Relaxed point defects in ZnMg3Se4 (Pmn21)

Each is one defect in a periodic cell, named by the atoms that it adds and removes. Nearby atoms may have rearranged, and its site needn't be the most stable one. Unless it was free, the lattice is the bulk crystal's, which may come from another functional.

One Se vacancy (Mg18Se23Zn6, charge +2), relaxed in r2SCAN:
47
Lattice="0 7.2161 -6.7627 8.334 0 -6.7627 -8.334 -7.2161 -6.7627" pbc="T T T"
Se -0.037 1.074 -17.726
Zn 0.016 -1.25 -16.941
Se -0.018 -1.244 -14.466
Se -4.168 -1.133 -14.303
Mg -2.1 -2.461 -13.563
Mg -0.114 -6.147 -13.544
Mg 2.077 -2.262 -13.482
Zn -4.146 1.177 -13.534
Mg 6.254 4.843 -13.435
Mg -0.607 0.887 -13.341
Zn 4.707 0.903 -13.314
Mg 2.068 -4.829 -11.284
Se -4.07 1.212 -11.061
Se -4.205 -5.99 -11.021
Se -1.993 -2.359 -10.99
Se 4.179 1.215 -11.03
Se -6.292 -2.411 -10.901
Se 2.042 -2.332 -10.911
Se 0.015 1.136 -10.937
Se 2.042 4.84 -10.904
Se 6.304 4.824 -10.898
Mg -2.083 -4.808 -10.242
Mg -4.146 -1.19 -10.219
Zn -0.006 -1.212 -10.132
Mg 4.2 -1.191 -10.125
Mg -2.048 2.441 -10.127
Mg 2.091 2.403 -10.146
Mg 6.287 2.383 -10.128
Mg 4.194 6.055 -10.104
Mg -6.266 -4.83 -10.044
Se -2.222 -4.788 -7.662
Se -0.063 -1.182 -7.67
Se 0.013 5.916 -7.658
Se -4.157 -1.132 -7.622
Se 4.22 -1.105 -7.562
Se 6.166 2.339 -7.574
Se -2.129 2.425 -7.561
Se 2.152 2.357 -7.586
Se -6.247 -4.818 -7.368
Mg -2.1 -2.415 -6.735
Mg 0.009 1.24 -6.747
Zn 4.156 1.234 -6.72
Mg 2.104 4.782 -6.721
Mg 2.068 -1.791 -6.554
Se -2.013 -2.362 -4.188
Se 0.025 1.105 -4.163
Zn -0.002 -1.215 -3.34

One Se vacancy (Mg18Se23Zn6, charge -2), relaxed in r2SCAN:
47
Lattice="0 7.2161 -6.7627 8.334 0 -6.7627 -8.334 -7.2161 -6.7627" pbc="T T T"
Se 0.006 1.163 -17.734
Zn -0.008 -1.16 -16.902
Mg 2.061 2.486 -16.847
Se 0.042 -1.204 -14.442
Se -4.196 -1.095 -14.366
Se 2.151 2.439 -14.265
Mg -0.004 -6.011 -13.554
Mg -2.092 -2.369 -13.555
Mg 2.215 -2.34 -13.553
Mg 6.161 4.807 -13.56
Zn -4.148 1.265 -13.491
Zn 4.199 1.267 -13.534
Mg 0.006 1.21 -13.424
Se -4.142 -5.956 -11.067
Se -2.095 -2.376 -11.022
Se 2.108 -2.36 -11.019
Se -6.31 -2.328 -10.961
Se -4.187 1.282 -11.027
Se 4.164 1.275 -11.042
Se 1.985 4.884 -11.024
Se 6.284 4.89 -10.965
Se -0.01 1.075 -10.893
Mg -6.236 -4.784 -10.169
Mg 4.186 -1.159 -10.191
Mg -4.134 -1.128 -10.178
Mg -2.005 2.43 -10.193
Mg 1.989 2.418 -10.201
Mg 6.258 2.431 -10.172
Mg 4.107 6.07 -10.196
Mg -2.05 -4.748 -10.089
Zn 0.004 -2.44 -9.342
Se -0.044 6.002 -7.659
Se -6.187 -4.808 -7.591
Se -3.999 -1.076 -7.601
Se 4.026 -1.145 -7.583
Se 2.067 2.341 -7.579
Se -2.065 2.361 -7.574
Se 6.17 2.381 -7.594
Se -2.132 -4.771 -7.508
Mg 1.614 -2.166 -6.955
Mg -1.622 -2.134 -6.935
Mg -0.017 0.774 -6.801
Zn 4.109 1.203 -6.8
Mg 2.062 4.796 -6.788
Se -1.998 -2.327 -4.26
Se 0.013 1.184 -4.163
Zn -0.012 -1.17 -3.389

One Se vacancy (Mg18Se23Zn6, charge -1, atomic moments summing to 0.3 μB), relaxed in r2SCAN:
47
Lattice="0 7.2161 -6.7627 8.334 0 -6.7627 -8.334 -7.2161 -6.7627" pbc="T T T"
Se 0.008 1.123 -17.731
Zn -0.011 -1.198 -16.886
Mg 2.092 2.401 -16.894
Se 0.032 -1.242 -14.416
Se -4.17 -1.11 -14.356
Se 2.073 2.432 -14.303
Mg 0.002 -6.034 -13.555
Mg 6.177 4.821 -13.55
Mg -2.084 -2.387 -13.48
Mg 2.184 -2.37 -13.509
Zn -4.121 1.256 -13.527
Zn 4.148 1.291 -13.541
Mg 0.001 1.135 -13.395
Se -4.169 -5.987 -11.064
Se -4.15 1.234 -11.057
Se 4.154 1.258 -11.059
Se 1.965 4.85 -11.088
Se -6.308 -2.35 -10.955
Se 2.075 -2.399 -10.952
Se 6.284 4.87 -10.963
Se -2.018 -2.397 -10.907
Se -0.001 0.948 -10.804
Mg -6.248 -4.796 -10.154
Mg -4.138 -1.169 -10.163
Mg 4.207 -1.184 -10.218
Mg -2.013 2.399 -10.191
Mg 2.006 2.397 -10.187
Mg 6.242 2.425 -10.152
Mg 4.098 6.03 -10.2
Mg -2.069 -4.828 -10.113
Zn 0.05 -1.581 -9.472
Se -0.034 5.988 -7.686
Se -6.17 -4.823 -7.575
Se -4.066 -1.061 -7.584
Se 4.06 -1.131 -7.61
Se 2.071 2.342 -7.577
Se -2.118 2.373 -7.589
Se 6.176 2.383 -7.569
Se -2.067 -4.761 -7.522
Mg 1.711 -2.198 -7.031
Mg -1.722 -2.14 -6.969
Mg -0.051 0.937 -6.77
Zn 4.124 1.207 -6.792
Mg 2.066 4.809 -6.777
Se -1.975 -2.365 -4.298
Se -0.003 1.173 -4.159
Zn -0.004 -1.187 -3.408

One Se vacancy (Mg18Se23Zn6, charge -3, atomic moments summing to 0.3 μB), relaxed in r2SCAN:
47
Lattice="0 7.2161 -6.7627 8.334 0 -6.7627 -8.334 -7.2161 -6.7627" pbc="T T T"
Se 0.001 1.174 -17.731
Zn -0.017 -1.163 -16.913
Mg 2.002 2.578 -16.81
Se -0.016 -1.153 -14.447
Se -4.203 -1.082 -14.392
Se 2.171 2.478 -14.239
Mg 0.002 -6.038 -13.555
Mg -2.125 -2.35 -13.552
Zn 4.182 1.24 -13.554
Mg 6.264 4.74 -13.585
Mg 2.098 -2.358 -13.527
Zn -4.157 1.271 -13.476
Mg 0.004 1.274 -13.43
Se -4.094 -5.936 -11.067
Se 4.18 1.259 -11.056
Se -6.34 -2.352 -10.981
Se -2.141 -2.321 -11.043
Se 2.09 -2.304 -11.009
Se -4.246 1.308 -11.009
Se 2.036 4.866 -11.017
Se 6.293 4.861 -10.985
Se -0.006 1.098 -10.9
Mg -6.239 -4.818 -10.199
Mg 4.2 -1.177 -10.196
Mg -4.181 -1.122 -10.196
Mg -2.032 2.404 -10.185
Mg 2.014 2.407 -10.185
Mg 6.288 2.397 -10.187
Mg 4.137 6.083 -10.214
Mg -2.011 -4.652 -10.066
Zn -0.047 -2.345 -8.987
Se 0.02 5.978 -7.678
Se -6.207 -4.817 -7.611
Se -4.187 -1.099 -7.627
Se 4.218 -1.135 -7.589
Se -2.046 2.292 -7.584
Se 2.082 2.301 -7.58
Se 6.206 2.399 -7.607
Se -2.172 -4.756 -7.49
Mg -1.83 -2.074 -6.915
Mg 1.8 -2.066 -6.944
Mg -0.016 0.509 -6.917
Zn 4.151 1.208 -6.809
Mg 2.108 4.755 -6.811
Se -1.982 -2.349 -4.244
Se 0.024 1.148 -4.24
Zn 0.021 -1.181 -3.42

One Mg vacancy (Mg17Se24Zn6, charge -2), relaxed in r2SCAN:
47
Lattice="0 7.2161 -6.7627 8.334 0 -6.7627 -8.334 -7.2161 -6.7627" pbc="T T T"
Se 0.002 1.104 -17.747
Zn 0.005 -1.128 -16.882
Mg 2.017 2.34 -16.946
Se -0.003 -1.271 -14.395
Se -4.159 -1.119 -14.322
Se 2.148 2.375 -14.334
Mg -2.12 -2.49 -13.552
Mg 2.094 -2.491 -13.551
Mg 0 1.141 -13.579
Zn -4.228 1.263 -13.559
Zn 4.175 1.218 -13.515
Mg 6.318 4.885 -13.535
Se -4.185 -5.984 -11.041
Se 0.014 1.125 -10.972
Se -4.151 1.23 -11.046
Se 4.186 1.235 -11.044
Se 2.035 4.844 -10.956
Se -6.319 -2.395 -10.947
Se -2.033 -2.381 -10.94
Se 2.046 -2.381 -10.941
Se 6.317 4.829 -10.939
Mg -2.019 -4.879 -10.181
Mg -4.189 -1.183 -10.175
Zn 0.005 -1.225 -10.159
Mg -2.072 2.4 -10.153
Mg 4.179 -1.171 -10.138
Mg 2.089 2.407 -10.136
Mg 4.191 6.05 -10.141
Mg -6.26 -4.828 -10.046
Mg 6.284 2.401 -10.035
Se -0.003 -1.222 -7.675
Se -2.123 -4.845 -7.575
Se -4.179 -1.114 -7.576
Se 4.165 -1.117 -7.565
Se -2.142 2.394 -7.572
Se 2.12 2.384 -7.569
Se -0.001 6.068 -7.644
Se -6.228 -4.879 -7.529
Se 6.224 2.331 -7.525
Mg -2.104 -2.407 -6.787
Mg 2.102 -2.391 -6.766
Mg -0.005 1.19 -6.75
Zn 4.214 1.278 -6.776
Mg 2.022 4.874 -6.789
Se -2.023 -2.373 -4.209
Se -0.001 1.112 -4.196
Zn 0.006 -1.216 -3.261

One Mg vacancy (Mg17Se24Zn6, charge -1, atomic moments summing to 0.6 μB), relaxed in r2SCAN:
47
Lattice="0 7.2161 -6.7627 8.334 0 -6.7627 -8.334 -7.2161 -6.7627" pbc="T T T"
Se -0.008 1.108 -17.746
Zn 0 -1.161 -16.91
Mg 2.033 2.351 -16.946
Se 0.014 -1.272 -14.428
Se -4.12 -1.139 -14.324
Se 2.141 2.372 -14.339
Mg 0.005 1.137 -13.563
Zn -4.193 1.244 -13.554
Mg -2.068 -2.479 -13.519
Mg 2.094 -2.498 -13.537
Zn 4.172 1.224 -13.516
Mg 6.257 4.897 -13.512
Se -4.152 1.228 -11.051
Se -4.188 -5.985 -11.033
Se 0.01 1.123 -10.964
Se 4.178 1.236 -11.044
Se 2.035 4.847 -10.954
Se -6.311 -2.394 -10.926
Se -2.025 -2.38 -10.933
Se 2.039 -2.383 -10.945
Se 6.309 4.818 -10.929
Mg -2.037 -4.862 -10.171
Mg -4.173 -1.173 -10.158
Mg -2.073 2.399 -10.153
Mg -6.262 -4.842 -10.054
Zn 0.01 -1.219 -10.149
Mg 4.168 -1.17 -10.147
Mg 2.081 2.406 -10.144
Mg 6.28 2.374 -10.069
Mg 4.184 6.048 -10.141
Se -0.004 -1.21 -7.672
Se -0.005 6.048 -7.69
Se -2.118 -4.846 -7.574
Se -4.18 -1.122 -7.565
Se 4.139 -1.099 -7.567
Se -2.142 2.418 -7.569
Se 2.122 2.439 -7.565
Se -6.227 -4.93 -7.522
Se 6.199 2.3 -7.523
Mg -2.096 -2.401 -6.781
Mg 2.083 -2.398 -6.769
Mg -0.005 1.201 -6.773
Zn 4.169 1.262 -6.748
Mg 2.078 4.911 -6.746
Se -2.021 -2.368 -4.196
Se 0.004 1.124 -4.211
Zn 0.01 -1.194 -3.344

One Zn vacancy (Mg18Se24Zn5, charge -2), relaxed in r2SCAN:
47
Lattice="0 7.2161 -6.7627 8.334 0 -6.7627 -8.334 -7.2161 -6.7627" pbc="T T T"
Se 0 1.13 -17.711
Zn 0.002 -1.185 -16.856
Mg 2.103 2.472 -16.937
Se -0.007 -1.232 -14.415
Se -4.17 -1.114 -14.337
Se 2.139 2.371 -14.338
Mg -0.005 -6.035 -13.52
Zn -4.157 1.231 -13.488
Zn 4.152 1.205 -13.532
Mg 6.226 4.808 -13.545
Mg -2.103 -2.394 -13.434
Mg 2.103 -2.386 -13.432
Mg -0.007 1.191 -13.448
Se -4.165 -6 -11.052
Se -4.166 1.21 -11.033
Se 4.164 1.235 -11.049
Se 6.315 4.848 -10.958
Se -6.326 -2.364 -10.947
Se -2.049 -2.384 -10.948
Se 2.027 -2.377 -10.942
Se -0.004 1.129 -10.949
Se 2.051 4.852 -10.932
Mg -6.248 -4.809 -10.15
Mg -2.082 -4.743 -10.165
Mg -4.109 -1.219 -10.172
Mg 4.097 -1.214 -10.189
Mg -2.013 2.38 -10.192
Mg 2.002 2.371 -10.188
Mg 6.251 2.392 -10.16
Mg 4.176 6.044 -10.146
Se -0.011 -1.251 -7.677
Se 0 5.99 -7.66
Se -6.198 -4.84 -7.575
Se -2.15 -4.838 -7.571
Se -4.174 -1.129 -7.576
Se 4.157 -1.129 -7.572
Se -2.137 2.371 -7.573
Se 2.134 2.372 -7.57
Se 6.193 2.378 -7.584
Mg -2.038 -2.359 -6.76
Mg 2.008 -2.373 -6.775
Mg -0.011 1.071 -6.806
Zn 4.159 1.2 -6.768
Mg 2.098 4.811 -6.761
Se -2.032 -2.351 -4.157
Se 0.007 1.138 -4.19
Zn 0.006 -1.212 -3.391

One Zn vacancy (Mg18Se24Zn5, charge -1, atomic moments summing to 0.6 μB), relaxed in r2SCAN:
47
Lattice="0 7.2161 -6.7627 8.334 0 -6.7627 -8.334 -7.2161 -6.7627" pbc="T T T"
Se -0.013 1.132 -17.709
Zn -0.005 -1.198 -16.885
Mg 2.055 2.46 -16.914
Se -0.007 -1.247 -14.435
Se -4.167 -1.12 -14.329
Se 2.135 2.373 -14.329
Mg -0.009 -6.039 -13.521
Mg 2.099 -2.386 -13.482
Zn -4.17 1.22 -13.502
Mg 0.001 1.156 -13.506
Zn 4.158 1.206 -13.529
Mg 6.231 4.814 -13.535
Mg -2.094 -2.392 -13.446
Se 4.187 1.234 -11.053
Se -4.17 -5.989 -11.049
Se 2.051 -2.352 -10.962
Se 0.024 1.131 -10.961
Se -4.192 1.239 -11.039
Se 2.034 4.844 -10.958
Se 6.305 4.847 -10.956
Se -6.319 -2.365 -10.946
Se -2.049 -2.36 -10.922
Mg -4.145 -1.186 -10.152
Mg 4.15 -1.19 -10.171
Mg 2.067 2.378 -10.159
Mg -6.258 -4.81 -10.146
Mg -2.087 -4.758 -10.148
Mg -2.052 2.35 -10.149
Mg 6.267 2.402 -10.147
Mg 4.168 6.046 -10.146
Se -0.029 -1.236 -7.704
Se -0.001 5.988 -7.661
Se -6.199 -4.841 -7.567
Se -2.143 -4.85 -7.555
Se -4.174 -1.123 -7.568
Se 4.162 -1.127 -7.574
Se -2.14 2.372 -7.563
Se 2.136 2.371 -7.565
Se 6.191 2.382 -7.569
Mg -2.059 -2.376 -6.771
Mg 2.027 -2.371 -6.8
Mg -0.01 1.103 -6.795
Zn 4.162 1.201 -6.763
Mg 2.093 4.814 -6.758
Se -2.013 -2.397 -4.173
Se 0.005 1.122 -4.19
Zn 0.005 -1.215 -3.375

One interstitial Se atom (Mg18Se25Zn6, charge -2), loosely relaxed in r2SCAN:
49
Lattice="0 7.2161 -6.7627 8.334 0 -6.7627 -8.334 -7.2161 -6.7627" pbc="T T T"
Se 0.115 1.101 -17.704
Mg 2.277 2.526 -17.082
Zn 0.058 -1.243 -16.889
Se 0.078 -1.297 -14.413
Se -4.103 -1.129 -14.418
Se 2.114 2.415 -14.422
Mg 6.286 4.865 -13.68
Mg 0.01 1.141 -13.562
Zn 4.134 1.28 -13.583
Mg 0.04 -6.02 -13.508
Mg -2.07 -2.399 -13.546
Zn -4.147 1.251 -13.362
Mg 2.178 -2.437 -13.222
Se -4.101 -6.02 -11.114
Se 4.141 1.195 -11.092
Se 2.192 4.842 -11.055
Se 6.388 4.814 -11.05
Se -6.351 -2.524 -10.982
Se -2.126 -2.51 -10.98
Se -4.191 0.723 -10.963
Se -0.173 1.264 -10.973
Se 1.546 -2.109 -10.692
Mg 4.129 -1.333 -10.326
Mg -2.348 2.551 -10.333
Mg 2.022 2.386 -10.231
Mg 6.253 2.363 -10.201
Mg 4.289 6.011 -10.217
Mg -6.196 -4.898 -10.132
Mg -1.979 -4.902 -10.137
Mg -4.24 -1.525 -10.015
Zn -0.401 -1.012 -9.99
Se 4.15 -1.128 -7.675
Se -2.182 2.426 -7.67
Se -6.187 -4.863 -7.595
Se -2.107 -4.869 -7.594
Se 2.129 2.359 -7.634
Se 6.21 2.354 -7.612
Se 0.159 6.023 -7.586
Se -0.233 -1.188 -7.529
Se -4.216 -1.059 -7.543
Mg 1.995 -2.334 -6.913
Mg -0.069 1.228 -6.792
Zn 4.16 1.177 -6.836
Mg 2.22 4.795 -6.765
Mg -2.271 -2.442 -6.439
Se -4.213 -3.481 -5.016
Se 0.06 1.187 -4.216
Se -1.633 -2.135 -3.922
Zn 0.346 -1.093 -3.291

One interstitial Se atom (Mg18Se25Zn6, charge -1, atomic moments summing to 0.6 μB), loosely relaxed in r2SCAN:
49
Lattice="0 7.2161 -6.7627 8.334 0 -6.7627 -8.334 -7.2161 -6.7627" pbc="T T T"
Se 0.086 1.124 -17.717
Mg 2.177 2.52 -17.011
Zn 0.026 -1.213 -16.882
Se -4.114 -1.201 -14.454
Se 0.083 -1.308 -14.415
Se 2.13 2.392 -14.396
Zn -4.148 1.11 -13.557
Mg 0.021 1.121 -13.563
Mg 6.273 4.845 -13.635
Mg 0.03 -6.048 -13.525
Mg -2.058 -2.407 -13.541
Zn 4.14 1.255 -13.532
Mg 2.153 -2.505 -13.274
Se -4.111 -5.982 -11.108
Se -4.183 0.812 -11.073
Se 4.144 1.213 -11.06
Se -6.336 -2.438 -10.973
Se -2.099 -2.411 -10.961
Se -0.125 1.278 -10.976
Se 6.373 4.831 -11.032
Se 2.13 4.867 -11.034
Se 1.622 -2.123 -10.745
Mg -2.233 2.569 -10.26
Mg 4.259 6.035 -10.258
Mg -6.201 -4.839 -10.161
Mg -1.996 -4.847 -10.171
Mg 4.125 -1.281 -10.239
Mg 2.042 2.419 -10.201
Mg 6.25 2.39 -10.171
Mg -4.232 -1.457 -9.979
Zn -0.314 -0.981 -9.999
Se -6.18 -4.898 -7.616
Se -2.107 -4.91 -7.619
Se -0.191 -1.211 -7.555
Se 4.15 -1.131 -7.629
Se -2.187 2.401 -7.646
Se 2.119 2.352 -7.617
Se 6.212 2.352 -7.59
Se 0.116 5.999 -7.619
Se -4.201 -1.114 -7.476
Mg 2.012 -2.354 -6.872
Mg -0.061 1.205 -6.787
Zn 4.154 1.195 -6.822
Mg 2.177 4.785 -6.771
Mg -2.212 -2.51 -6.512
Se -4.187 -3.66 -4.954
Se 0.051 1.228 -4.216
Se -1.717 -2.1 -3.99
Zn 0.279 -1.04 -3.312

One interstitial Mg atom (Mg19Se24Zn6, charge +1, atomic moments summing to 0.4 μB), loosely relaxed in r2SCAN:
49
Lattice="0 7.2161 -6.7627 8.334 0 -6.7627 -8.334 -7.2161 -6.7627" pbc="T T T"
Se 0.022 1.14 -17.697
Zn -0.026 -1.204 -16.88
Mg 2.112 2.414 -16.884
Se -0.014 -1.272 -14.401
Se -4.2 -1.121 -14.343
Se 2.119 2.343 -14.301
Mg -2.148 -2.427 -13.564
Mg 6.222 4.845 -13.552
Mg 0.009 -6.054 -13.515
Mg 2.109 -2.387 -13.495
Mg -0.011 1.124 -13.512
Zn -4.177 1.202 -13.496
Zn 4.139 1.186 -13.49
Se -4.214 -5.948 -11.088
Se -2.311 -2.488 -11.009
Se -6.377 -2.375 -10.974
Se 4.059 1.171 -10.986
Se -4.131 1.256 -11.032
Se 6.286 4.866 -10.983
Se 2.142 5.073 -11.029
Se 2.133 -2.308 -10.884
Se 0.101 1.101 -10.896
Zn -0.257 -1.408 -10.405
Mg 4.502 -1.352 -10.39
Mg 2.033 2.709 -10.312
Mg -2.1 -4.882 -10.155
Mg 6.189 2.423 -10.151
Mg -6.275 -4.78 -10.102
Mg -4.292 -1.137 -10.138
Mg -2.015 2.361 -10.107
Mg 4.26 6.147 -10.128
Mg 2.017 -0.069 -9.221
Se 0.078 -1.177 -7.765
Se 4.116 -1.095 -7.761
Se 2.103 2.283 -7.704
Se -0.003 5.977 -7.687
Se -2.129 -4.898 -7.583
Se -4.137 -1.131 -7.554
Se 6.194 2.347 -7.589
Se -6.186 -4.832 -7.527
Se -2.186 2.387 -7.535
Mg -2.04 -2.445 -6.88
Mg 2.107 -2.441 -6.782
Zn 4.189 1.223 -6.762
Mg 2.08 4.797 -6.775
Mg -0.071 1.196 -6.705
Se -1.722 -2.486 -4.322
Se -0.039 1.19 -4.161
Zn 0.09 -1.123 -3.369

Se in place of one Mg atom (Mg17Se25Zn6, charge +2), relaxed in r2SCAN:
48
Lattice="0 7.2161 -6.7627 8.334 0 -6.7627 -8.334 -7.2161 -6.7627" pbc="T T T"
Se -0.002 1.082 -17.689
Se 2.069 2.395 -16.899
Zn 0.018 -1.362 -16.847
Se -0.003 -1.263 -14.413
Se -4.177 -1.13 -14.321
Se 2.161 2.349 -14.337
Zn -4.2 1.201 -13.651
Mg -0.007 -6.056 -13.642
Mg 2.095 -2.416 -13.57
Mg -2.115 -2.423 -13.541
Mg -0.081 1.106 -13.532
Zn 4.299 1.148 -13.502
Mg 6.252 4.83 -13.516
Se -4.154 1.243 -11.076
Se 4.133 1.251 -11.078
Se -4.135 -5.998 -11.049
Se -6.298 -2.388 -10.953
Se -2.044 -2.354 -10.959
Se 0.002 1.097 -10.97
Se 2.028 4.819 -10.959
Se 2.016 -2.292 -10.929
Se 6.306 4.86 -10.946
Mg -6.248 -4.845 -10.175
Mg 6.258 2.403 -10.153
Mg -2.135 -4.759 -10.099
Mg -4.192 -1.233 -10.116
Zn -0.105 -1.18 -10.068
Mg 4.262 -1.115 -10.11
Mg 2.061 2.401 -10.104
Mg -2 2.462 -10.101
Mg 4.157 6.042 -10.144
Se -0.019 -1.235 -7.651
Se 0.01 5.966 -7.667
Se -6.201 -4.84 -7.579
Se -4.167 -1.134 -7.56
Se 4.182 -1.124 -7.567
Se -2.118 2.378 -7.56
Se 2.146 2.352 -7.551
Se 6.182 2.361 -7.57
Se -2.147 -4.835 -7.538
Zn 4.165 1.2 -6.751
Mg 2.084 4.795 -6.77
Mg -2.092 -2.394 -6.729
Mg 2.097 -2.298 -6.749
Mg 0.015 1.169 -6.739
Se -2.011 -2.36 -4.177
Se -0.004 1.115 -4.174
Zn 0.026 -1.205 -3.368

Se in place of one Mg atom (Mg17Se25Zn6, charge -2), relaxed in r2SCAN:
48
Lattice="0 7.2161 -6.7627 8.334 0 -6.7627 -8.334 -7.2161 -6.7627" pbc="T T T"
Se -0.306 0.762 -17.916
Zn 0.005 -1.441 -16.912
Se 0.861 1.951 -16.119
Se -0.001 -1.335 -14.467
Se -4.135 -1.105 -14.298
Mg 0.012 1.176 -13.767
Mg 0.07 -6.003 -13.633
Se 2.281 2.5 -13.613
Mg 6.242 4.796 -13.561
Mg -2.076 -2.396 -13.463
Mg 2.133 -2.356 -13.475
Zn 4.328 1.194 -13.471
Zn -4.22 1.213 -13.325
Se -0.074 1.098 -11.067
Se -4.052 -5.899 -11.038
Se -6.257 -2.42 -11.037
Se 2.079 -2.334 -10.979
Se 4.327 1.148 -10.996
Se -4.35 1.304 -10.957
Se 6.248 4.747 -10.985
Se -2.009 -2.364 -10.908
Se 2.085 5.009 -10.86
Mg 2.101 2.41 -10.728
Mg -2.162 2.324 -10.275
Mg -6.17 -4.826 -10.17
Zn 0.112 -1.202 -10.218
Mg 4.153 -1.231 -10.153
Mg -4.158 -1.075 -10.208
Mg 6.327 2.364 -10.118
Mg 4.252 6.151 -10.109
Mg -1.823 -4.751 -9.947
Se 2.198 2.361 -7.785
Se 0.021 -1.219 -7.691
Se -2.062 2.38 -7.651
Se 0.003 5.993 -7.685
Se -6.168 -4.809 -7.612
Se -4.14 -1.091 -7.611
Se 4.222 -1.061 -7.559
Se 6.24 2.405 -7.569
Se -2.261 -4.835 -7.428
Mg 0.086 1.202 -6.875
Mg 2.118 4.759 -6.874
Mg -2.083 -2.373 -6.767
Zn 4.172 1.283 -6.756
Mg 2.135 -2.228 -6.682
Se 0.069 1.156 -4.255
Se -1.992 -2.376 -4.19
Zn -0.011 -1.172 -3.386

Se in place of one Mg atom (Mg17Se25Zn6, charge -4), loosely relaxed in r2SCAN:
48
Lattice="0 7.2161 -6.7627 8.334 0 -6.7627 -8.334 -7.2161 -6.7627" pbc="T T T"
Se -1.245 0.335 -18.292
Zn 0.272 -0.759 -16.783
Se 1.462 1.224 -16.235
Se -0.012 -1.443 -14.353
Se -4.104 -1.086 -14.401
Mg 0.375 1.117 -13.913
Zn -3.95 1.228 -13.589
Mg -0.009 -6.055 -13.527
Mg -2.127 -2.36 -13.366
Mg 2.106 -2.434 -13.346
Zn 4.408 1.155 -13.335
Se 2.447 2.559 -13.31
Mg 6.298 4.956 -13.323
Se -3.924 1.458 -11.252
Se -6.349 -2.293 -11.088
Se 0.108 1.038 -11.076
Se -4.424 -5.804 -11.045
Se 4.313 0.86 -10.876
Se 6.052 4.47 -10.899
Se 1.999 -2.551 -10.845
Se -2.093 -2.321 -10.84
Se 2.101 5.063 -10.796
Mg 2.243 2.423 -10.659
Mg -2.042 -4.815 -10.303
Zn 0.061 -1.259 -10.232
Mg -1.864 2.316 -10.217
Mg 4.364 6.216 -10.243
Mg -6.416 -4.634 -10.093
Mg 4.149 -1.516 -10.094
Mg 6.208 2.198 -10.038
Mg -4.951 -0.403 -9.925
Se 2.183 2.411 -7.805
Se 0.007 5.989 -7.764
Se -1.939 -4.883 -7.724
Se 0.057 -1.189 -7.656
Se -2.059 2.444 -7.606
Se -6.178 -4.862 -7.549
Se -4.161 -1.128 -7.535
Se 4.233 -1.065 -7.522
Se 6.186 2.438 -7.522
Mg -2.038 -2.454 -6.888
Mg 0.073 1.249 -6.867
Mg 2.131 4.837 -6.913
Zn 4.138 1.299 -6.741
Mg 2.161 -2.204 -6.597
Se -1.92 -2.432 -4.275
Se -0.009 1.17 -4.259
Zn 0 -1.153 -3.437

Se in place of one Mg atom (Mg17Se25Zn6, charge +1, atomic moments summing to 0.6 μB), relaxed in r2SCAN:
48
Lattice="0 7.2161 -6.7627 8.334 0 -6.7627 -8.334 -7.2161 -6.7627" pbc="T T T"
Se -0.09 1.022 -17.749
Zn -0.007 -1.342 -16.872
Se 2.07 1.921 -16.732
Se 0.006 -1.24 -14.428
Se -4.165 -1.123 -14.349
Se 2.141 2.384 -14.182
Zn -4.192 1.222 -13.674
Mg 0.012 -6.043 -13.642
Mg -2.094 -2.4 -13.537
Mg 2.095 -2.389 -13.503
Mg -0.063 1.122 -13.479
Zn 4.239 1.161 -13.461
Mg 6.243 4.832 -13.524
Se -4.079 1.208 -11.148
Se -4.134 -5.979 -11.05
Se -6.29 -2.363 -10.964
Se -2.014 -2.35 -10.965
Se 4.152 1.245 -11.028
Se 2.024 4.847 -10.954
Se 6.293 4.824 -10.954
Se 2.03 -2.315 -10.938
Se -0.012 1.126 -10.922
Mg -6.244 -4.815 -10.185
Mg 4.167 6.049 -10.166
Mg -2.106 -4.747 -10.117
Mg -4.154 -1.201 -10.146
Zn 0.006 -1.21 -10.118
Mg 4.178 -1.15 -10.126
Mg 2.066 2.415 -10.123
Mg 6.264 2.386 -10.14
Mg -2.035 2.474 -10.108
Se -0.026 -1.211 -7.664
Se 0.006 5.975 -7.676
Se -6.198 -4.814 -7.6
Se -2.126 -4.823 -7.556
Se -4.175 -1.114 -7.58
Se 4.182 -1.102 -7.56
Se -2.155 2.386 -7.559
Se 2.141 2.374 -7.556
Se 6.194 2.378 -7.564
Mg 2.082 -2.285 -6.758
Mg -0.007 1.187 -6.766
Zn 4.165 1.22 -6.753
Mg 2.094 4.818 -6.778
Mg -2.1 -2.372 -6.745
Se -2.028 -2.338 -4.183
Se 0.008 1.131 -4.19
Zn 0.01 -1.195 -3.38

Se in place of one Mg atom (Mg17Se25Zn6, charge -1, atomic moments summing to 0.6 μB), relaxed in r2SCAN:
48
Lattice="0 7.2161 -6.7627 8.334 0 -6.7627 -8.334 -7.2161 -6.7627" pbc="T T T"
Se -0.276 0.899 -17.927
Zn -0.006 -1.32 -16.928
Se 1.129 2.203 -16.197
Se 0.032 -1.213 -14.468
Se -4.135 -1.117 -14.341
Se 2.287 2.45 -13.878
Mg 0.056 -6.034 -13.674
Mg 0.018 1.235 -13.623
Mg -2.055 -2.361 -13.516
Mg 2.098 -2.41 -13.491
Zn 4.325 1.134 -13.492
Mg 6.249 4.794 -13.546
Zn -4.15 1.191 -13.403
Se -4.127 -5.94 -11.061
Se -6.281 -2.377 -10.999
Se 0.004 1.123 -10.993
Se 4.227 1.149 -11.018
Se -4.239 1.295 -11.035
Se 6.278 4.771 -10.974
Se -2.021 -2.35 -10.949
Se 2.009 -2.4 -10.938
Se 2.074 4.9 -10.894
Mg 2.101 2.388 -10.259
Mg -6.218 -4.804 -10.172
Mg 4.149 -1.263 -10.151
Zn 0.049 -1.2 -10.178
Mg -4.158 -1.065 -10.213
Mg -2.116 2.335 -10.236
Mg 6.28 2.352 -10.151
Mg -1.987 -4.772 -10.087
Mg 4.222 6.105 -10.145
Se 0.009 -1.226 -7.678
Se 0.008 5.962 -7.694
Se -6.154 -4.834 -7.615
Se -4.159 -1.141 -7.603
Se 4.209 -1.084 -7.566
Se -2.076 2.362 -7.62
Se 2.187 2.369 -7.64
Se 6.238 2.418 -7.593
Se -2.182 -4.848 -7.537
Mg -2.086 -2.403 -6.778
Mg 0.05 1.179 -6.813
Zn 4.217 1.257 -6.759
Mg 2.124 4.809 -6.815
Mg 2.116 -2.265 -6.7
Se -1.997 -2.384 -4.202
Se 0.039 1.125 -4.222
Zn 0.007 -1.21 -3.386
